Relaxed crystal structures

Ba2PmNbO6 (I4/m), relaxed in r2SCAN:
{"group": "I4/m", "cell": {"a": 6.026, "c": 8.647}, "sites": [["Ba", "4d", 0, 0.5, 0.25], ["Pm", "2a", 0, 0, 0], ["Nb", "2b", 0, 0, 0.5], ["O", "4e", 0, 0, 0.2682], ["O", "8h", 0.2258, 0.3127, 0]]}

BaNb2O6 (Amm2), relaxed in r2SCAN:
{"group": "Amm2", "cell": {"a": 8.043, "b": 5.665, "c": 5.681}, "sites": [["Ba", "2a", 0, 0, 0], ["Nb", "4c", 0.2646, 0, 0.5151], ["O", "2a", 0, 0, 0.4854], ["O", "2b", 0.5, 0, 0.4809], ["O", "8f", 0.2426, 0.2522, 0.2346]]}

Ba2Nb3O9 (P4/mmm), relaxed in r2SCAN:
{"group": "P4/mmm", "cell": {"a": 4.02, "c": 12.23}, "sites": [["Ba", "2g", 0, 0, 0.1753], ["Nb", "1c", 0.5, 0.5, 0], ["Nb", "2h", 0.5, 0.5, 0.3454], ["O", "1d", 0.5, 0.5, 0.5], ["O", "2f", 0, 0.5, 0], ["O", "2h", 0.5, 0.5, 0.1643], ["O", "4i", 0, 0.5, 0.3284]]}

Pm2Nb3O10 (I4/mmm), relaxed in r2SCAN:
{"group": "I4/mmm", "cell": {"a": 3.936, "c": 23.976}, "sites": [["Pm", "4e", 0, 0, 0.4016], ["Nb", "2a", 0, 0, 0], ["Nb", "4e", 0, 0, 0.1832], ["O", "4c", 0, 0.5, 0], ["O", "4e", 0, 0, 0.0813], ["O", "8g", 0, 0.5, 0.156], ["O", "4e", 0, 0, 0.2548]]}
